Relaxed structures: I-4 Cu2ZnSnSe4(100) on Fm-3m Ba2MgWO6(100)

1 cell of Cu2ZnSnSe4(100) on 2 of Ba2MgWO6(100), with [010] along [011]; the film is strained by +0.8% and +0.6% in the plane and −0.9% along its normal. The learned potential PET-MAD placed the film on the substrate, for up to three pairs of terminations. DFT then relaxed up to 6 Å on each side of the interface, with the rest of the substrate held and the rest of the film rigid, and the same atoms of each slab alone.

The interface (20 Ba, 16 Cu, 10 Mg, 60 O, 32 Se, 8 Sn, 10 W and 8 Zn atoms), relaxed in r2SCAN+rVV10:
164
Lattice="5.7104 0 0 0 11.4208 0 0 0 57.6" pbc="T T F"
O 1.333 1.329 7.273
O 4.382 1.331 7.281
Mg 2.857 2.856 7.292
O 1.334 4.377 7.279
O 4.381 4.378 7.278
O 1.333 7.04 7.273
O 4.382 7.041 7.281
Mg 2.857 8.567 7.292
O 1.334 10.087 7.279
O 4.381 10.089 7.278
W 0.002 5.709 7.454
W 0.002 11.42 7.454
Ba 2.858 0.002 9.234
Ba 0.002 2.855 9.236
Ba 2.858 5.713 9.234
Ba 0.002 8.565 9.236
O 0.004 5.709 9.284
O 0.004 11.42 9.284
O 2.855 2.853 9.376
O 2.855 8.564 9.376
O 1.493 1.492 11.318
O 4.216 1.49 11.319
W 2.855 2.855 11.311
O 1.493 4.217 11.318
O 4.219 4.215 11.317
O 1.493 7.203 11.318
O 4.216 7.2 11.319
W 2.855 8.566 11.311
O 1.493 9.927 11.318
O 4.219 9.926 11.317
Mg 5.71 -0.001 11.366
Mg 5.71 5.71 11.366
O 2.855 2.855 13.247
O 2.855 8.566 13.247
Ba 2.855 0 13.336
Ba 0 2.855 13.336
Ba 2.855 5.71 13.336
Ba 0 8.566 13.336
O 0 0 13.425
O 0 5.71 13.425
W 0 0 15.355
O 1.365 1.365 15.355
O 4.346 1.365 15.355
Mg 2.855 2.855 15.355
O 1.365 4.346 15.355
O 4.346 4.346 15.355
W 0 5.71 15.355
O 1.365 7.075 15.355
O 4.346 7.075 15.355
Mg 2.855 8.566 15.355
O 1.365 10.056 15.355
O 4.346 10.056 15.355
O 0 0 17.285
O 0 5.71 17.285
Ba 2.855 0 17.374
Ba 0 2.855 17.374
Ba 2.855 5.71 17.374
Ba 0 8.566 17.374
O 2.855 2.855 17.463
O 2.855 8.566 17.463
Mg 0 0 19.393
O 1.49 1.49 19.393
O 4.22 1.49 19.393
W 2.855 2.855 19.393
O 1.49 4.22 19.393
O 4.22 4.22 19.393
Mg 0 5.71 19.393
O 1.49 7.201 19.393
O 4.22 7.201 19.393
W 2.855 8.566 19.393
O 1.49 9.93 19.393
O 4.22 9.93 19.393
O 2.861 2.847 21.321
O 2.862 8.596 21.321
Ba 2.851 0.003 21.43
Ba 0.001 2.844 21.417
Ba 2.858 5.708 21.405
Ba 5.707 8.576 21.403
O 5.703 5.74 21.464
O 5.707 11.358 21.554
O 1.354 1.339 23.444
O 4.342 1.346 23.431
O 1.364 4.352 23.379
W 0.015 5.736 23.4
O 1.372 7.126 23.354
Mg 2.835 8.559 23.396
Mg 2.857 2.856 23.477
O 4.368 4.363 23.452
O 4.321 7.087 23.456
W 5.698 11.409 23.504
O 1.359 10.035 23.575
O 4.317 10.036 23.555
O 0.157 5.819 25.25
O 5.681 0.074 25.41
Ba 2.837 0.225 25.533
O 2.842 2.81 25.513
Ba 0.018 2.902 25.453
Ba 2.864 5.52 25.508
Ba 5.638 8.515 25.458
O 2.95 8.297 25.861
Se 2.341 8.624 27.586
Se 5.348 5.243 27.919
Zn 1.212 6.607 29.15
Cu 3.87 9.327 29.188
Sn 3.757 3.712 29.271
Cu 2.003 1.886 29.74
Se 5.639 8.36 30.35
Se 2.976 11.265 30.36
Se 0.034 2.683 30.684
Se 2.765 5.669 30.721
Cu 4.327 7.054 31.894
Sn 1.414 9.839 31.924
Zn 4.317 1.237 31.953
Cu 1.413 4.15 31.979
Se 2.76 2.624 33.293
Se 0.02 5.637 33.26
Se 2.946 8.341 33.402
Se 5.657 11.32 33.447
Cu 1.425 1.264 34.757
Sn 4.277 4.119 34.753
Zn 1.422 6.973 34.756
Cu 4.281 9.829 34.75
Se 5.607 8.341 36.109
Se 2.905 11.316 36.064
Se 0.091 2.63 36.217
Se 2.801 5.61 36.263
Zn 4.277 1.263 37.571
Cu 1.426 4.118 37.566
Cu 4.28 6.974 37.572
Sn 1.422 9.829 37.568
Se 2.752 2.63 38.925
Se 0.05 5.605 38.879
Se 2.946 8.341 39.032
Se 5.657 11.32 39.078
Cu 1.425 1.264 40.387
Sn 4.277 4.119 40.383
Zn 1.422 6.973 40.386
Cu 4.281 9.829 40.381
Se 5.607 8.341 41.74
Se 2.905 11.316 41.694
Se 0.091 2.63 41.847
Se 2.801 5.61 41.893
Zn 4.277 1.263 43.202
Cu 1.426 4.118 43.196
Cu 4.28 6.974 43.203
Sn 1.422 9.829 43.198
Se 0.05 5.605 44.509
Se 2.752 2.63 44.555
Se 2.946 8.341 44.663
Se 5.657 11.32 44.708
Sn 4.27 4.119 45.977
Zn 1.347 7.035 46.049
Cu 4.316 9.8 45.991
Cu 1.419 1.267 46.08
Se 2.94 11.248 47.279
Se 5.698 2.65 47.472
Se 0.101 8.582 47.454
Se 2.675 5.475 47.558
Cu 4.22 7.078 47.954
Cu 1.895 3.468 48.607
Zn 4.23 1.186 48.828
Sn 1.996 9.655 49.16
Se 0.576 0.38 50.201
Se 2.377 2.019 50.336

The strained slab of I-4 Cu2ZnSnSe4(100) alone (16 Cu, 32 Se, 8 Sn and 8 Zn atoms), relaxed in r2SCAN+rVV10:
64
Lattice="5.7104 0 0 0 11.4208 0 0 0 35.84" pbc="T T F"
Se 3.335 7.739 6.6
Se 5.157 6.089 6.669
Sn 3.723 3.961 7.751
Zn 1.446 6.887 8.071
Cu 3.826 9.191 8.295
Cu 1.465 1.352 8.95
Se 3.044 11.192 9.312
Se 5.709 8.36 9.439
Se 5.615 2.885 9.452
Se 2.745 5.548 9.623
Zn 4.374 1.326 10.841
Cu 4.273 6.98 10.817
Cu 1.39 4.098 10.932
Sn 1.445 9.853 10.917
Se 2.768 2.611 12.222
Se 0.026 5.631 12.196
Se 2.954 8.353 12.341
Se 5.665 11.333 12.386
Cu 1.433 1.277 13.696
Sn 4.285 4.131 13.692
Zn 1.43 6.986 13.695
Cu 4.289 9.841 13.689
Se 5.615 8.353 15.048
Se 2.913 11.328 15.002
Se 0.099 2.643 15.156
Se 2.81 5.622 15.201
Zn 4.285 1.275 16.51
Cu 1.434 4.131 16.505
Cu 4.288 6.987 16.511
Sn 1.43 9.842 16.507
Se 0.058 5.618 17.817
Se 2.76 2.643 17.863
Se 2.954 8.353 17.971
Se 5.665 11.333 18.017
Cu 1.433 1.277 19.326
Sn 4.285 4.131 19.322
Zn 1.43 6.986 19.325
Cu 4.289 9.841 19.32
Se 2.913 11.328 20.633
Se 5.615 8.353 20.678
Se 0.099 2.643 20.786
Se 2.81 5.622 20.832
Zn 4.285 1.275 22.14
Cu 1.434 4.131 22.135
Cu 4.288 6.987 22.141
Sn 1.43 9.842 22.137
Se 0.058 5.618 23.448
Se 2.76 2.643 23.494
Se 2.954 8.353 23.601
Se 5.665 11.333 23.647
Sn 4.278 4.132 24.916
Cu 4.324 9.813 24.93
Cu 1.428 1.28 25.019
Zn 1.355 7.048 24.988
Se 2.948 11.26 26.217
Se 5.706 2.662 26.411
Se 0.11 8.595 26.393
Se 2.683 5.487 26.497
Cu 4.228 7.09 26.892
Cu 1.903 3.48 27.546
Zn 4.239 1.198 27.766
Sn 2.005 9.668 28.099
Se 0.584 0.393 29.14
Se 2.385 2.032 29.274

The interface (20 Ba, 16 Cu, 10 Mg, 60 O, 32 Se, 8 Sn, 10 W and 8 Zn atoms), relaxed in r2SCAN+rVV10:
164
Lattice="5.7104 0 0 0 11.4208 0 0 0 57.6" pbc="T T F"
O 1.333 1.329 6.942
O 4.382 1.331 6.949
O 1.334 4.377 6.948
O 4.381 4.378 6.946
O 1.333 7.04 6.942
O 4.382 7.041 6.949
O 1.334 10.087 6.948
O 4.381 10.089 6.946
Mg 2.857 2.856 6.96
Mg 2.857 8.567 6.96
W 0.002 5.709 7.123
W 0.002 11.42 7.123
Ba 2.858 0.002 8.902
Ba 0.002 2.855 8.905
Ba 2.858 5.713 8.902
Ba 0.002 8.565 8.905
O 2.855 2.853 9.045
O 0.004 5.709 8.953
O 2.855 8.564 9.045
O 0.004 11.42 8.953
Mg 5.71 -0.001 11.035
O 1.493 1.492 10.986
O 4.216 1.49 10.987
W 2.855 2.855 10.98
O 1.493 4.217 10.986
O 4.219 4.215 10.985
Mg 5.71 5.71 11.035
O 1.493 7.203 10.986
O 4.216 7.2 10.987
W 2.855 8.566 10.98
O 1.493 9.927 10.986
O 4.219 9.926 10.985
O 2.855 2.855 12.916
O 2.855 8.566 12.916
Ba 2.855 0 13.005
Ba 0 2.855 13.005
Ba 2.855 5.71 13.005
Ba 0 8.566 13.005
O 0 0 13.093
O 0 5.71 13.093
W 0 0 15.023
O 1.365 1.365 15.023
O 4.346 1.365 15.023
Mg 2.855 2.855 15.023
O 1.365 4.346 15.023
O 4.346 4.346 15.023
W 0 5.71 15.023
O 1.365 7.075 15.023
O 4.346 7.075 15.023
Mg 2.855 8.566 15.023
O 1.365 10.056 15.023
O 4.346 10.056 15.023
O 0 0 16.954
Ba 2.855 0 17.042
Ba 0 2.855 17.042
O 0 5.71 16.954
Ba 2.855 5.71 17.042
Ba 0 8.566 17.042
O 2.855 2.855 17.131
O 2.855 8.566 17.131
Mg 0 0 19.061
O 1.49 1.49 19.061
O 4.22 1.49 19.061
W 2.855 2.855 19.061
O 1.49 4.22 19.061
O 4.22 4.22 19.061
Mg 0 5.71 19.061
O 1.49 7.201 19.061
O 4.22 7.201 19.061
W 2.855 8.566 19.061
O 1.49 9.93 19.061
O 4.22 9.93 19.061
O 2.857 2.852 20.993
O 2.854 8.57 20.987
Ba 2.86 0.003 21.075
Ba 0.003 2.859 21.072
Ba 2.849 5.708 21.087
Ba 0 8.562 21.076
O 0.004 0.027 21.18
O 5.704 5.672 21.169
W 0.011 0.012 23.118
O 1.387 1.368 23.13
O 4.364 1.381 23.148
Mg 2.87 2.858 23.123
O 1.377 4.343 23.146
O 4.342 4.319 23.141
W 5.697 5.699 23.115
O 1.343 7.078 23.091
O 4.341 7.07 23.073
Mg 2.854 8.577 23.13
O 1.368 10.068 23.092
O 4.355 10.075 23.09
O 5.673 5.721 24.996
O 0.015 11.394 25.037
Ba 0.076 2.863 25.082
Ba 5.695 8.57 25.092
Ba 2.871 11.257 25.123
Ba 2.822 6.002 25.174
O 2.88 8.587 25.176
O 2.731 2.598 25.315
Se 3.286 3.293 27.008
Se 0.481 6.621 27.892
Cu 2.278 3.224 29.086
Sn 4.544 4.951 29.128
Zn 1.682 7.305 29.726
Cu 4.915 11.076 30.269
Se 3.437 1.325 30.471
Se 0.843 9.57 30.493
Se 0.758 3.947 30.702
Se 3.666 6.824 30.841
Zn 5.021 2.525 32.033
Cu 2.128 5.426 32.036
Cu 5.096 8.394 32.022
Sn 2.175 11.136 32.086
Se 3.467 3.888 33.409
Se 0.746 6.884 33.378
Se 3.652 9.601 33.525
Se 0.652 1.159 33.571
Cu 2.131 2.524 34.88
Sn 4.983 5.379 34.876
Zn 2.128 8.233 34.879
Cu 4.987 11.089 34.874
Se 3.611 1.155 36.187
Se 0.602 9.601 36.233
Se 0.797 3.89 36.34
Se 3.507 6.87 36.386
Zn 4.983 2.523 37.694
Cu 2.131 5.378 37.689
Cu 4.986 8.234 37.696
Sn 2.127 11.089 37.692
Se 3.458 3.89 39.048
Se 0.756 6.865 39.002
Se 0.652 1.159 39.201
Se 3.652 9.601 39.156
Cu 2.131 2.524 40.511
Sn 4.983 5.379 40.507
Zn 2.128 8.233 40.51
Cu 4.987 11.089 40.504
Se 3.611 1.155 41.817
Se 0.602 9.601 41.863
Se 0.797 3.89 41.971
Se 3.507 6.87 42.016
Zn 4.983 2.523 43.325
Cu 2.131 5.378 43.319
Cu 4.986 8.234 43.326
Sn 2.127 11.089 43.322
Se 0.756 6.865 44.633
Se 3.458 3.89 44.678
Se 0.652 1.159 44.831
Se 3.652 9.601 44.786
Sn 4.96 5.396 46.119
Cu 2.081 2.598 46.168
Zn 2.12 8.238 46.163
Cu 4.966 11.111 46.157
Se 3.487 1.087 47.451
Se 0.677 9.684 47.488
Se 0.598 3.801 47.646
Se 3.659 7.004 47.696
Cu 2.13 5.393 48.003
Zn 5.248 1.815 48.802
Cu 4.713 8.89 48.875
Sn 2.178 10.994 49.21
Se 0.843 1.214 50.583
Se 3.459 9.478 50.662

The strained slab of I-4 Cu2ZnSnSe4(100) alone (16 Cu, 32 Se, 8 Sn and 8 Zn atoms), relaxed in r2SCAN+rVV10:
64
Lattice="5.7104 0 0 0 11.4208 0 0 0 38.4" pbc="T T F"
Se 3.673 3.735 7.656
Se 0.579 6.922 7.734
Sn 4.937 5.288 9.088
Cu 2.388 3.234 9.45
Zn 1.877 7.536 9.521
Cu 4.965 11.102 10.301
Se 3.444 1.306 10.583
Se 0.811 9.53 10.65
Se 0.714 3.999 10.83
Se 3.649 6.798 10.855
Zn 4.983 2.523 12.136
Cu 2.16 5.413 12.139
Cu 5.047 8.325 12.135
Sn 2.169 11.119 12.184
Se 3.458 3.895 13.516
Se 0.758 6.874 13.468
Se 3.655 9.6 13.621
Se 0.655 1.159 13.667
Cu 2.134 2.523 14.977
Sn 4.986 5.378 14.973
Zn 2.131 8.232 14.976
Cu 4.99 11.088 14.97
Se 3.614 1.154 16.283
Se 0.606 9.6 16.329
Se 0.8 3.889 16.437
Se 3.51 6.869 16.482
Zn 4.986 2.522 17.791
Cu 2.135 5.378 17.785
Cu 4.989 8.233 17.792
Sn 2.131 11.088 17.788
Se 3.461 3.889 19.144
Se 0.759 6.865 19.098
Se 0.655 1.159 19.297
Se 3.655 9.6 19.252
Cu 2.134 2.523 20.607
Sn 4.986 5.378 20.603
Zn 2.131 8.232 20.606
Cu 4.99 11.088 20.601
Se 3.614 1.154 21.914
Se 0.606 9.6 21.96
Se 0.8 3.889 22.067
Se 3.51 6.869 22.113
Zn 4.986 2.522 23.421
Cu 2.135 5.378 23.416
Cu 4.989 8.233 23.422
Sn 2.131 11.088 23.418
Se 0.759 6.865 24.729
Se 3.461 3.889 24.775
Se 0.655 1.159 24.928
Se 3.655 9.6 24.882
Sn 4.963 5.395 26.215
Cu 2.084 2.597 26.264
Zn 2.123 8.237 26.259
Cu 4.969 11.11 26.253
Se 3.49 1.086 27.547
Se 0.68 9.683 27.585
Se 0.601 3.8 27.742
Se 3.662 7.003 27.793
Cu 2.134 5.392 28.099
Zn 5.252 1.815 28.899
Cu 4.716 8.889 28.971
Sn 2.182 10.993 29.306
Se 0.847 1.213 30.679
Se 3.462 9.477 30.758

The interface (20 Ba, 16 Cu, 10 Mg, 60 O, 32 Se, 8 Sn, 10 W and 8 Zn atoms), relaxed in r2SCAN+rVV10:
164
Lattice="5.7104 0 0 0 11.4208 0 0 0 57.6" pbc="T T F"
O 2.858 2.857 6.75
O 2.858 8.568 6.75
Ba 5.708 2.857 6.884
Ba 5.708 8.568 6.884
O 1.432 1.504 8.639
O 4.282 1.503 8.641
W 2.856 2.855 8.575
O 1.432 4.206 8.641
O 4.281 4.206 8.64
O 1.432 7.214 8.639
O 4.282 7.213 8.641
W 2.856 8.565 8.575
O 1.432 9.916 8.641
O 4.281 9.917 8.64
Mg 0.001 0.001 8.869
Mg 0.001 5.711 8.869
Ba 2.855 0.001 10.638
O 2.857 2.855 10.564
Ba 2.855 5.711 10.638
O 2.857 8.565 10.564
Ba 0 2.856 10.725
Ba 0 8.567 10.725
O 0 5.708 10.829
O 0 11.418 10.829
W 0 0 12.744
O 1.365 1.365 12.744
O 4.346 1.365 12.744
Mg 2.855 2.855 12.744
O 1.365 4.346 12.744
O 4.346 4.346 12.744
W 0 5.71 12.744
O 1.365 7.075 12.744
O 4.346 7.075 12.744
Mg 2.855 8.566 12.744
O 1.365 10.056 12.744
O 4.346 10.056 12.744
O 0 0 14.674
O 0 5.71 14.674
Ba 2.855 0 14.763
Ba 0 2.855 14.763
Ba 2.855 5.71 14.763
Ba 0 8.566 14.763
O 2.855 2.855 14.852
O 2.855 8.566 14.852
Mg 0 0 16.782
O 1.49 1.49 16.782
O 4.22 1.49 16.782
W 2.855 2.855 16.782
O 1.49 4.22 16.782
O 4.22 4.22 16.782
Mg 0 5.71 16.782
O 1.49 7.201 16.782
O 4.22 7.201 16.782
W 2.855 8.566 16.782
O 1.49 9.93 16.782
O 4.22 9.93 16.782
O 2.855 2.855 18.712
O 2.855 8.566 18.712
Ba 2.855 0 18.801
Ba 0 2.855 18.801
Ba 2.855 5.71 18.801
Ba 0 8.566 18.801
O 0 0 18.889
O 0 5.71 18.889
W 0 0 20.82
O 1.365 1.365 20.82
O 4.346 1.365 20.82
Mg 2.855 2.855 20.82
O 1.365 4.346 20.82
O 4.346 4.346 20.82
W 0 5.71 20.82
O 1.365 7.075 20.82
O 4.346 7.075 20.82
Mg 2.855 8.566 20.82
O 1.365 10.056 20.82
O 4.346 10.056 20.82
O 0.008 5.684 22.743
O 5.709 0.012 22.754
Ba 5.687 2.848 22.793
O 2.812 2.887 22.943
Ba 2.859 5.812 22.922
Ba 0.017 8.57 22.877
Ba 2.856 11.316 22.931
O 2.878 8.558 22.979
Mg 0.006 5.736 24.706
W 2.815 2.855 24.8
Mg 0.008 11.396 24.78
O 1.431 1.541 24.875
O 4.199 1.529 24.863
O 4.213 4.201 24.881
O 1.454 7.205 24.904
O 4.296 7.205 24.913
O 1.467 9.9 24.913
O 4.289 9.902 24.934
O 1.456 4.195 24.968
W 2.889 8.56 25.019
Ba 5.583 2.89 26.73
Ba 0.088 8.532 26.817
O 2.857 8.512 26.828
O 2.957 2.709 26.884
Se 0.253 0.142 28.273
Se 2.509 3.729 28.329
Sn 4.012 10.279 29.596
Zn 1.577 1.723 29.663
Cu 4.134 4.338 29.851
Cu 2.3 8.372 30.188
Se 3.236 6.327 30.88
Se 0.152 3.316 30.989
Se 0.278 9.138 31.051
Se 3.093 0.689 31.21
Sn 1.677 4.873 32.434
Zn 4.625 7.719 32.435
Cu 1.716 10.526 32.373
Cu 4.592 1.998 32.524
Se 0.347 0.587 33.764
Se 3.035 9.059 33.788
Se 3.205 3.365 33.91
Se 0.205 6.345 33.956
Zn 1.681 1.998 35.264
Cu 4.54 4.853 35.259
Cu 1.684 7.709 35.265
Sn 4.536 10.564 35.261
Se 0.155 3.365 36.618
Se 3.164 6.34 36.572
Se 0.35 9.076 36.725
Se 3.06 0.635 36.771
Cu 4.539 1.999 38.081
Sn 1.68 4.854 38.076
Zn 4.536 7.708 38.08
Cu 1.685 10.564 38.074
Se 0.309 0.63 39.387
Se 3.011 9.076 39.433
Se 3.205 3.365 39.541
Se 0.205 6.345 39.586
Zn 1.681 1.998 40.895
Cu 4.54 4.853 40.889
Cu 1.684 7.709 40.896
Sn 4.536 10.564 40.892
Se 0.155 3.365 42.248
Se 3.164 6.34 42.202
Se 3.06 0.635 42.401
Se 0.35 9.076 42.356
Cu 4.539 1.999 43.711
Sn 1.68 4.854 43.707
Zn 4.536 7.708 43.71
Cu 1.685 10.564 43.704
Se 0.309 0.63 45.018
Se 3.011 9.076 45.063
Se 3.205 3.365 45.171
Se 0.205 6.345 45.217
Cu 4.575 4.825 46.5
Sn 4.529 10.565 46.485
Zn 1.606 2.059 46.557
Cu 1.678 7.713 46.588
Se 3.199 6.272 47.787
Se 0.36 3.607 47.962
Se 0.247 9.095 47.981
Se 2.934 0.499 48.066
Cu 4.479 2.102 48.462
Cu 2.154 9.913 49.115
Zn 4.489 7.631 49.336
Sn 2.255 4.679 49.668
Se 0.835 6.825 50.709
Se 2.636 8.465 50.844
